Relaxed structures: Na2SiSeO6

Biaxial strain was applied to Na2SiSeO6 in the (11-20) plane. Positive strain is tensile. The atoms and the rest of the lattice relaxed, so that the only stress is the imposed one.

Na2SiSeO6 (R3), relaxed in r2SCAN+D4 (our DFT code):
{"group": "R3", "cell": {"a": 4.787, "c": 15.73}, "sites": [["Na", "3a", 0, 0, 0.2837], ["Na", "3a", 0, 0, 0.9954], ["O", "9b", 0.0062, 0.3888, 0.0753], ["O", "9b", 0.0539, 0.7187, 0.5376], ["Se", "3a", 0, 0, 0.8037], ["Si", "3a", 0, 0, 0.4763]]}

Na2SiSeO6 (R3), relaxed in r2SCAN-L (VASP):
{"group": "R3", "cell": {"a": 4.826, "c": 15.739}, "sites": [["Na", "3a", 0, 0, 0.0045], ["Na", "3a", 0, 0, 0.7171], ["O", "9b", 0.0543, 0.7208, 0.1283], ["O", "9b", 0.0571, 0.3425, 0.2586], ["Se", "3a", 0, 0, 0.1965], ["Si", "3a", 0, 0, 0.5234]]}

Na2SiSeO6 (R3), relaxed in r2SCAN0 (our DFT code):
{"group": "R3", "cell": {"a": 4.747, "c": 15.723}, "sites": [["Na", "3a", 0, 0, 0.2839], ["Na", "3a", 0, 0, 0.9955], ["O", "9b", 0.0035, 0.3876, 0.0762], ["O", "9b", 0.0547, 0.7172, 0.5366], ["Se", "3a", 0, 0, 0.8039], ["Si", "3a", 0, 0, 0.4761]]}

Na2SiSeO6 (R3), relaxed in HSE06 (VASP):
{"group": "R3", "cell": {"a": 4.787, "c": 15.927}, "sites": [["Na", "3a", 0, 0, 0.0034], ["Na", "3a", 0, 0, 0.7175], ["O", "9b", 0.0034, 0.6142, 0.7969], ["O", "9b", 0.0559, 0.3377, 0.2569], ["Se", "3a", 0, 0, 0.196], ["Si", "3a", 0, 0, 0.5241]]}

Na2SiSeO6 (R3), +0.75% biaxial strain in the (11-20) plane, relaxed in r2SCAN (our DFT code):
10
Lattice="4.6813 -2.8861 2.4013 1.6501 -5.771 0.0122 4.6745 -2.8779 -2.3782" pbc="T T T"
O 6.651 -6.665 -1.429
O 5.943 -4.53 -0.909
O 4.081 -6.31 -0.522
Na 7.898 -8.268 0.022
Si 5.762 -6.047 0.018
Se 2.161 -2.26 0.007
Na 0.04 -0.048 0.003
O 5.51 -7.76 0.563
O 7.34 -6.017 0.916
O 5.267 -5.183 1.492

Na2SiSeO6 (R3), +0.75% biaxial strain in the (11-20) plane, relaxed in PBEsol (our DFT code):
10
Lattice="4.7067 -2.9048 2.4109 1.6634 -5.8011 0.0124 4.7 -2.8965 -2.3878" pbc="T T T"
O 6.692 -6.704 -1.429
O 5.97 -4.56 -0.913
O 4.106 -6.341 -0.518
Na 7.96 -8.334 0.023
Si 5.798 -6.084 0.018
Se 2.172 -2.272 0.007
Na 0.026 -0.034 0.003
O 5.548 -7.802 0.561
O 7.378 -6.059 0.918
O 5.298 -5.209 1.493

Na2SiSeO6 (R3), +0.75% biaxial strain in the (11-20) plane, relaxed in r2SCAN0 (our DFT code):
10
Lattice="4.6474 -2.8716 2.3764 1.6475 -5.7266 0.0121 4.6408 -2.8634 -2.3537" pbc="T T T"
O 6.605 -6.613 -1.424
O 5.915 -4.507 -0.906
O 4.059 -6.281 -0.52
Na 7.842 -8.21 0.022
Si 5.727 -6.009 0.018
Se 2.146 -2.244 0.007
Na 0.041 -0.048 0.003
O 5.464 -7.708 0.558
O 7.288 -5.971 0.916
O 5.242 -5.158 1.486

Na2SiSeO6 (R3), +0.75% biaxial strain in the (11-20) plane, relaxed in HSE06 (VASP):
10
Lattice="4.7032 -2.9132 2.3966 1.6781 -5.7922 0.0121 4.6966 -2.905 -2.374" pbc="T T T"
O 6.69 -6.694 -1.43
O 5.984 -4.577 -0.915
O 4.121 -6.358 -0.517
Na 7.96 -8.333 0.022
Si 5.803 -6.089 0.018
Se 2.172 -2.272 0.007
Na 0.028 -0.035 0.003
O 5.539 -7.798 0.557
O 7.371 -6.054 0.923
O 5.315 -5.224 1.492

Na2SiSeO6 (R3), +1.5% biaxial strain in the (11-20) plane, relaxed in r2SCAN (our DFT code):
10
Lattice="4.7194 -2.9118 2.405 1.6623 -5.8139 0.0248 4.706 -2.8952 -2.3584" pbc="T T T"
O 6.696 -6.704 -1.407
O 5.988 -4.569 -0.883
O 4.114 -6.361 -0.5
Na 7.968 -8.332 0.045
Si 5.803 -6.096 0.036
Se 2.178 -2.273 0.015
Na 0.031 -0.045 0.005
O 5.546 -7.814 0.58
O 7.389 -6.063 0.93
O 5.316 -5.225 1.507

Na2SiSeO6 (R3), +1.5% biaxial strain in the (11-20) plane, relaxed in PBEsol (our DFT code):
10
Lattice="4.7451 -2.9308 2.4151 1.6758 -5.8443 0.0256 4.7315 -2.9136 -2.3675" pbc="T T T"
O 6.737 -6.744 -1.407
O 6.015 -4.599 -0.886
O 4.14 -6.393 -0.495
Na 8.032 -8.399 0.047
Si 5.839 -6.134 0.038
Se 2.189 -2.285 0.015
Na 0.015 -0.029 0.005
O 5.584 -7.856 0.579
O 7.427 -6.105 0.932
O 5.348 -5.251 1.509

Na2SiSeO6 (R3), +1.5% biaxial strain in the (11-20) plane, relaxed in r2SCAN0 (our DFT code):
10
Lattice="4.6853 -2.897 2.38 1.6598 -5.7692 0.0244 4.672 -2.8807 -2.3343" pbc="T T T"
O 6.65 -6.652 -1.403
O 5.959 -4.545 -0.881
O 4.093 -6.333 -0.499
Na 7.913 -8.274 0.045
Si 5.768 -6.059 0.036
Se 2.163 -2.257 0.015
Na 0.032 -0.045 0.005
O 5.499 -7.762 0.575
O 7.337 -6.016 0.929
O 5.291 -5.199 1.501

Na2SiSeO6 (R3), +1.5% biaxial strain in the (11-20) plane, relaxed in HSE06 (VASP):
10
Lattice="4.7414 -2.9391 2.4004 1.6906 -5.8354 0.0245 4.7283 -2.9225 -2.3547" pbc="T T T"
O 6.735 -6.734 -1.409
O 6.029 -4.616 -0.89
O 4.155 -6.41 -0.496
Na 8.033 -8.399 0.045
Si 5.845 -6.139 0.036
Se 2.189 -2.285 0.015
Na 0.017 -0.03 0.005
O 5.575 -7.853 0.574
O 7.42 -6.1 0.937
O 5.364 -5.266 1.507

Na2SiSeO6 (R3), +2.25% biaxial strain in the (11-20) plane, relaxed in r2SCAN (our DFT code):
10
Lattice="4.7578 -2.9377 2.4094 1.6747 -5.857 0.0379 4.7374 -2.9123 -2.3385" pbc="T T T"
Na 4.758 -2.953 -2.331
O 6.741 -6.744 -1.385
O 6.033 -4.607 -0.857
O 4.148 -6.413 -0.477
Se 2.195 -2.286 0.023
Na 8.04 -8.397 0.069
Si 5.844 -6.146 0.056
O 5.582 -7.869 0.598
O 7.438 -6.108 0.944
O 5.366 -5.268 1.522

Na2SiSeO6 (R3), +2.25% biaxial strain in the (11-20) plane, relaxed in PBEsol (our DFT code):
10
Lattice="4.7836 -2.9569 2.4194 1.6882 -5.8875 0.0386 4.7632 -2.9308 -2.3478" pbc="T T T"
Na 4.767 -2.955 -2.341
O 6.783 -6.784 -1.385
O 6.06 -4.638 -0.86
O 4.174 -6.444 -0.471
Se 2.206 -2.298 0.023
Na 8.106 -8.467 0.071
Si 5.88 -6.184 0.057
O 5.621 -7.911 0.596
O 7.476 -6.151 0.946
O 5.397 -5.293 1.525

Na2SiSeO6 (R3), +2.25% biaxial strain in the (11-20) plane, relaxed in r2SCAN+D4 (our DFT code):
10
Lattice="4.7333 -2.916 2.4039 1.6564 -5.8296 0.0374 4.7131 -2.891 -2.3337" pbc="T T T"
O 6.703 -6.708 -1.383
O 5.998 -4.571 -0.855
O 4.116 -6.375 -0.479
Se 2.183 -2.273 0.022
Na 0.026 -0.046 0.008
Na 7.986 -8.341 0.068
Si 5.808 -6.108 0.055
O 5.548 -7.829 0.598
O 7.401 -6.071 0.94
O 5.329 -5.233 1.52

Na2SiSeO6 (R3), +2.25% biaxial strain in the (11-20) plane, relaxed in r2SCAN-L (VASP):
10
Lattice="4.7451 -2.9132 2.4252 1.6433 -5.849 0.0413 4.7247 -2.8853 -2.3504" pbc="T T T"
Na 4.739 -2.93 -2.345
O 6.712 -6.722 -1.381
O 5.994 -4.567 -0.853
O 4.111 -6.371 -0.47
Se 2.187 -2.276 0.024
Na 8.009 -8.363 0.077
Si 5.812 -6.111 0.059
O 5.563 -7.84 0.605
O 7.414 -6.083 0.941
O 5.329 -5.227 1.526

Na2SiSeO6 (R3), +2.25% biaxial strain in the (11-20) plane, relaxed in r2SCAN0 (our DFT code):
10
Lattice="4.7233 -2.9227 2.3843 1.6721 -5.8119 0.0371 4.7032 -2.8977 -2.3148" pbc="T T T"
Na 4.725 -2.938 -2.307
O 6.695 -6.691 -1.381
O 6.004 -4.583 -0.855
O 4.126 -6.384 -0.476
Se 2.18 -2.27 0.022
Na 7.985 -8.339 0.068
Si 5.808 -6.108 0.054
O 5.534 -7.816 0.592
O 7.385 -6.061 0.943
O 5.34 -5.241 1.516

Na2SiSeO6 (R3), +2.25% biaxial strain in the (11-20) plane, relaxed in HSE06 (VASP):
10
Lattice="4.7799 -2.9651 2.4049 1.7031 -5.8785 0.0373 4.7599 -2.9398 -2.3354" pbc="T T T"
Na 4.765 -2.964 -2.329
O 6.78 -6.773 -1.388
O 6.074 -4.654 -0.864
O 4.189 -6.462 -0.473
Se 2.206 -2.298 0.022
Na 8.108 -8.467 0.069
Si 5.886 -6.189 0.055
O 5.61 -7.908 0.591
O 7.469 -6.146 0.951
O 5.414 -5.309 1.522

Na2SiSeO6 (R3), +2.25% biaxial strain in the (11-20) plane, other dimensions held, relaxed in r2SCAN (our DFT code):
10
Lattice="4.7476 -2.9249 2.3982 1.6746 -5.8569 0 4.7476 -2.9249 -2.3982" pbc="T T T"
Na 4.764 -2.955 -2.385
O 6.749 -6.75 -1.447
O 6.034 -4.614 -0.934
O 4.15 -6.414 -0.537
Na 8.043 -8.41 -0.015
Si 5.848 -6.143 0
Se 2.193 -2.288 0
O 5.58 -7.866 0.542
O 7.432 -6.103 0.906
O 5.36 -5.259 1.472

Na2SiSeO6 (R3), +2.25% biaxial strain in the (11-20) plane, other dimensions held, relaxed in PBEsol (our DFT code):
10
Lattice="4.7734 -2.9438 2.4078 1.6882 -5.8875 0 4.7734 -2.9438 -2.4078" pbc="T T T"
Na 4.772 -2.956 -2.395
O 6.791 -6.79 -1.447
O 6.061 -4.645 -0.939
O 4.176 -6.445 -0.533
Na 8.11 -8.48 -0.015
Si 5.884 -6.181 0
Se 2.204 -2.3 0
O 5.619 -7.909 0.539
O 7.471 -6.146 0.908
O 5.392 -5.285 1.474

Na2SiSeO6 (R3), +2.25% biaxial strain in the (11-20) plane, other dimensions held, relaxed in r2SCAN0 (our DFT code):
10
Lattice="4.7132 -2.9102 2.3734 1.6721 -5.8118 0 4.7132 -2.9102 -2.3734" pbc="T T T"
Na 4.73 -2.94 -2.36
O 6.703 -6.697 -1.442
O 6.006 -4.591 -0.932
O 4.128 -6.385 -0.535
Na 7.988 -8.352 -0.015
Si 5.812 -6.105 0
Se 2.178 -2.272 0
O 5.533 -7.814 0.537
O 7.38 -6.056 0.906
O 5.334 -5.233 1.467

Na2SiSeO6 (R3), +2.25% biaxial strain in the (11-20) plane, other dimensions held, relaxed in HSE06 (VASP):
10
Lattice="4.7698 -2.9524 2.3934 1.7031 -5.8785 0 4.7698 -2.9524 -2.3934" pbc="T T T"
Na 4.771 -2.966 -2.38
O 6.789 -6.779 -1.448
O 6.076 -4.662 -0.941
O 4.191 -6.463 -0.532
Na 8.111 -8.481 -0.015
Si 5.889 -6.186 0
Se 2.204 -2.3 0
O 5.609 -7.905 0.536
O 7.464 -6.14 0.914
O 5.409 -5.301 1.473
